Relaxed surfaces of Ti4GeN2 (Cmcm)

Miller indices refer to the conventional cell with roughly a = 3.2 Å, b = 10.2 Å, c = 10.7 Å. A slab's termination, or an adsorbate's site, needn't be the most stable one. Unless it was free, the lattice is the bulk crystal's, which may come from another functional.

A (130) slab (10 Ge, 20 N and 40 Ti atoms), relaxed in r2SCAN:
70
Lattice="6.9853 0 0 0 10.6169 0 0 0 25.5131" pbc="T T F"
Ge 6.602 7.963 7.096
Ti 2.091 7.963 7.628
Ti 4.563 6.437 7.747
Ti 4.563 9.488 7.747
N 2.528 5.988 7.927
N 2.528 9.937 7.927
N 5.274 0.668 8.278
N 5.274 4.64 8.278
Ti 0.365 5.395 8.273
Ti 0.365 10.531 8.273
Ge 1.232 2.654 8.412
Ti 3.289 1.106 8.648
Ti 3.289 4.203 8.648
Ti 5.699 2.654 8.669
Ge 4.46 7.963 9.733
Ti 6.981 7.963 9.798
Ti 2.393 6.418 9.986
Ti 2.393 9.508 9.986
N 0.347 5.946 10.23
N 0.347 9.979 10.23
Ti 5.248 0 10.462
Ti 5.248 5.308 10.462
N 3.161 0.673 10.663
N 3.161 4.635 10.663
Ti 1.152 1.152 10.913
Ti 1.152 4.156 10.913
Ti 3.591 2.654 11.011
Ge 6.09 2.654 11.16
Ge 2.281 7.963 12.029
Ti 0.221 6.413 12.24
Ti 4.805 7.963 12.193
Ti 0.221 9.512 12.24
N 5.178 5.964 12.558
N 5.178 9.961 12.558
Ti 3.091 0 12.757
Ti 3.091 5.308 12.757
N 1.003 0.656 12.955
N 1.003 4.653 12.955
Ti 5.961 1.105 13.273
Ti 1.376 2.654 13.32
Ti 5.961 4.204 13.273
Ge 3.901 2.654 13.484
Ge 0.091 7.963 14.353
Ti 2.591 7.963 14.502
Ti 5.03 6.461 14.6
Ti 5.03 9.465 14.6
N 3.02 5.982 14.85
N 3.02 9.943 14.85
Ti 0.933 0 15.051
Ti 0.933 5.309 15.051
N 5.834 0.638 15.283
N 5.834 4.671 15.283
Ti 3.788 1.109 15.527
Ti 3.788 4.199 15.527
Ti 6.186 2.654 15.715
Ge 1.721 2.654 15.781
Ti 0.482 7.963 16.844
Ti 2.892 6.414 16.865
Ti 2.892 9.511 16.865
Ge 4.949 7.963 17.101
Ti 5.817 0.086 17.24
Ti 5.817 5.222 17.24
N 0.907 5.976 17.235
N 0.907 9.949 17.235
N 3.653 0.68 17.586
N 3.653 4.629 17.586
Ti 1.618 1.128 17.766
Ti 1.618 4.18 17.766
Ti 4.09 2.654 17.885
Ge 6.565 2.654 18.417

A (131) slab (10 Ge, 20 N and 40 Ti atoms), relaxed in r2SCAN with the first 27 atoms held:
70
Lattice="6.9853 0 0 2.176 10.8681 0 0 0 25.921" pbc="T T F"
Ti 2.633 9.378 11.022
N 7.532 9.965 11.382
Ti 5.512 10.348 11.762
Ti 4.564 4.886 11.889
Ge 6.631 6.451 11.982
N 2.544 4.379 12.074
Ti 5.736 0.978 12.158
N 5.356 3.012 12.239
Ti 7.443 3.696 12.157
Ti 2.164 6.413 12.156
Ge 1.269 0.94 12.331
Ti 3.336 2.505 12.424
Ti 4.564 7.911 12.551
N 2.544 8.295 12.931
Ti 7.443 8.881 13.291
N 5.356 9.468 13.652
Ti 3.336 9.852 14.032
Ti 2.388 4.39 14.159
N 7.353 3.882 14.344
Ge 4.456 5.954 14.252
Ti 3.56 0.482 14.427
Ti 5.267 3.199 14.426
Ti 6.974 5.916 14.425
N 3.18 2.516 14.509
Ge 6.078 0.444 14.601
Ti 1.16 2.008 14.693
Ti 2.388 7.414 14.821
Ge 4.004 7.566 7.182
Ge 5.783 2.094 7.523
Ti 1.97 5.961 7.47
N 2.739 4.131 7.619
N 6.934 5.442 7.59
Ti 3.313 2.294 7.69
Ti 6.454 7.416 7.701
Ti 4.819 4.813 7.808
Ti 0.743 3.61 7.954
Ti 1.927 8.864 8.115
N 6.874 9.255 8.418
Ti 4.74 9.755 8.895
N 2.666 10.404 9.106
Ti 7.651 10.861 9.43
Ti 6.774 5.393 9.703
Ti 0.895 1.423 9.757
N 4.742 4.888 9.84
Ti 4.379 6.927 9.833
Ge 1.861 6.969 9.76
Ti 2.653 4.211 9.919
Ge 3.408 1.4 9.998
N 7.526 3.503 9.989
Ti 5.494 2.972 10.098
Ti 6.768 8.392 10.339
N 4.715 8.79 10.68
N 7.394 7.808 15.181
Ti 5.29 8.332 15.506
N 3.207 9.007 15.931
Ti 7.269 3.915 16.4
Ti 8.102 9.41 16.363
Ti 3.202 2.706 16.539
Ti 1.471 0.044 16.658
N 5.281 3.411 16.657
Ti 4.861 5.408 16.686
Ti 6.026 1.589 16.84
N 1.059 2.039 16.778
Ge 2.363 5.322 16.939
Ti 7.279 6.81 16.978
Ge 3.917 0.213 17.213
N 5.294 7.263 17.488
Ti 3.16 7.846 17.553
N 8.03 8.294 18.043
Ti 6.165 8.83 18.304
